Relaxed structures: R-3m MgB9N(0001) on Fdd2 PdF4(100)

1 cell of MgB9N(0001) on 1 of PdF4(100), with [1-210] along [01-1]; the film is strained by +2.0% and −0.5% in the plane and −0.3% along its normal. The learned potential PET-MAD placed the film on the substrate, for up to three pairs of terminations. DFT then relaxed up to 6 Å on each side of the interface, with the rest of the substrate held and the rest of the film rigid, and the same atoms of each slab alone.

The interface (54 B, 40 F, 6 Mg, 6 N and 10 Pd atoms), relaxed in r2SCAN+rVV10:
116
Lattice="5.4834 0 0 2.6379 4.8072 0 0 0 57.6" pbc="T T F"
F 3.426 1.442 7.252
F 4.721 3.71 7.594
Pd 4.273 2.283 8.66
F 2.721 3.004 9.332
F 4.053 0.612 9.757
F 1.327 0.597 9.916
F 5.388 3.046 10.11
Pd 2.699 0.015 11.009
F 2.749 1.612 11.937
F 6.821 4.039 12.117
F 5.502 1.573 12.269
F 4.069 4.036 12.258
Pd 5.441 0.071 13.331
F 4.078 0.738 14.392
F 2.622 3.173 14.391
F 1.303 0.769 14.545
F 5.397 3.142 14.544
Pd 6.76 2.475 15.606
F 2.759 1.631 16.666
F 6.831 3.991 16.667
F 5.501 1.631 16.82
F 4.09 3.991 16.819
Pd 4.018 2.475 17.88
F 4.045 0.769 18.941
F 2.655 3.142 18.942
F 1.336 0.738 19.094
F 5.364 3.173 19.095
Pd 2.699 0.071 20.155
F 2.771 1.587 21.217
F 6.82 4.035 21.216
F 5.512 1.587 21.369
F 4.078 4.035 21.37
Pd 5.441 0.071 22.43
F 4.078 0.738 23.492
F 2.622 3.173 23.491
F 1.303 0.769 23.645
F 5.397 3.142 23.644
Pd 6.742 2.445 24.703
F 2.671 1.582 25.778
F 5.537 1.58 25.908
F 6.82 3.9 25.854
F 4.038 4.061 26.19
Pd 3.89 2.41 27.043
F 3.672 0.753 28.157
F 5.258 3.089 28.311
Pd 2.071 0.001 29.027
F 1.384 1.531 30.168
F 3.351 3.933 30.187
F 4.307 1.763 30.732
F 6.483 3.71 31.103
B 1.837 1.442 31.621
B 3.497 1.297 31.75
Mg 4.592 3.767 31.682
B 1.964 3.112 31.942
B 0.747 0.956 32.996
B 4.415 0.936 33.11
B 2.481 4.201 33.108
N 5.224 3.619 33.78
B 5.29 2.127 34.079
B 3.948 4.381 34.111
B 6.499 4.374 34.114
B 1.289 1.282 34.711
B 3.853 1.267 34.757
B 2.512 3.534 34.771
N 2.562 2.034 35.086
B 5.308 1.454 35.773
B 3.371 4.733 35.78
B 7.085 4.705 35.781
B 5.248 2.611 37.027
B 4.375 4.136 37.012
B 6.108 4.119 37.015
Mg 2.548 2.031 37.172
Mg 5.306 0.411 38.306
B 4.38 3.133 38.464
B 6.121 3.122 38.462
B 5.244 4.64 38.458
B 2.557 0.994 39.7
B 1.636 2.528 39.705
B 3.411 2.551 39.712
N 5.299 0.413 40.397
B 1.096 1.16 40.732
B 4.016 1.183 40.733
B 2.495 3.727 40.738
B 2.582 0.323 41.375
B 3.98 2.889 41.378
B 6.544 2.866 41.38
N 5.261 3.636 41.716
B 1.664 1.497 42.4
B 3.441 1.522 42.406
B 2.52 3.054 42.413
B 0.694 0.914 43.648
B 4.444 0.932 43.645
B 2.472 4.213 43.66
Mg 5.255 3.633 43.805
Mg 2.53 2.013 44.94
B 5.313 1.435 45.091
B 3.345 4.724 45.095
B 7.087 4.736 45.097
B 5.257 2.596 46.332
B 4.345 4.128 46.323
B 6.115 4.149 46.342
N 2.51 2.017 47.034
B 2.564 0.52 47.38
B 3.791 2.767 47.376
B 6.705 2.782 47.388
B 5.268 1.932 48.008
B 3.765 4.472 47.969
B 6.675 4.481 48.01
N 5.322 0.43 48.273
B 4.364 3.108 49.077
B 6.112 3.127 49.084
B 5.224 4.642 49.083
B 2.515 1.101 50.193
B 1.679 2.479 50.223
B 3.287 2.49 50.198
Mg 0.238 0.143 50.282

The strained slab of R-3m MgB9N(0001) alone (54 B, 6 Mg and 6 N atoms), relaxed in r2SCAN+rVV10:
66
Lattice="5.4834 0 0 2.6379 4.8072 0 0 0 32" pbc="T T F"
B 2.387 2.924 6.73
Mg 5.105 3.195 6.733
B 1.536 1.592 6.923
B 3.227 1.585 6.923
B 0.547 0.812 7.992
B 4.233 0.79 7.986
B 2.312 4.083 7.989
N 5.056 3.487 8.775
B 5.103 1.999 9.075
B 6.332 4.247 9.051
B 3.771 4.26 9.053
B 1.107 1.147 9.693
B 3.66 1.132 9.691
B 2.331 3.409 9.681
N 2.38 1.907 10.021
B 5.12 1.316 10.73
B 3.19 4.595 10.721
B 6.902 4.573 10.715
B 5.065 2.479 11.97
B 4.193 4.005 11.955
B 5.926 3.987 11.958
Mg 2.365 1.899 12.115
Mg 5.123 0.279 13.249
B 4.197 3.001 13.407
B 5.938 2.99 13.405
B 5.061 4.508 13.401
B 2.374 0.862 14.644
B 1.454 2.397 14.648
B 3.229 2.42 14.656
N 5.116 0.281 15.34
B 0.914 1.028 15.675
B 3.833 1.051 15.676
B 2.312 3.595 15.681
B 2.399 0.191 16.318
B 6.361 2.735 16.323
B 3.798 2.757 16.322
N 5.079 3.504 16.659
B 1.482 1.365 17.343
B 3.259 1.39 17.349
B 2.337 2.922 17.356
B 0.512 0.782 18.591
B 4.262 0.8 18.588
B 2.289 4.081 18.603
Mg 5.073 3.501 18.748
Mg 2.347 1.882 19.883
B 5.13 1.303 20.034
B 3.162 4.592 20.038
B 6.904 4.604 20.04
B 5.074 2.464 21.275
B 4.163 3.996 21.266
B 5.933 4.017 21.285
N 2.327 1.885 21.977
B 2.381 0.388 22.323
B 3.609 2.635 22.319
B 6.522 2.65 22.331
B 3.583 4.34 22.913
B 5.086 1.801 22.951
B 6.493 4.349 22.953
N 5.139 0.298 23.216
B 4.182 2.977 24.02
B 5.929 2.995 24.027
B 5.042 4.51 24.026
B 2.333 0.97 25.136
B 3.104 2.358 25.141
Mg 0.056 0.011 25.225
B 1.496 2.347 25.166
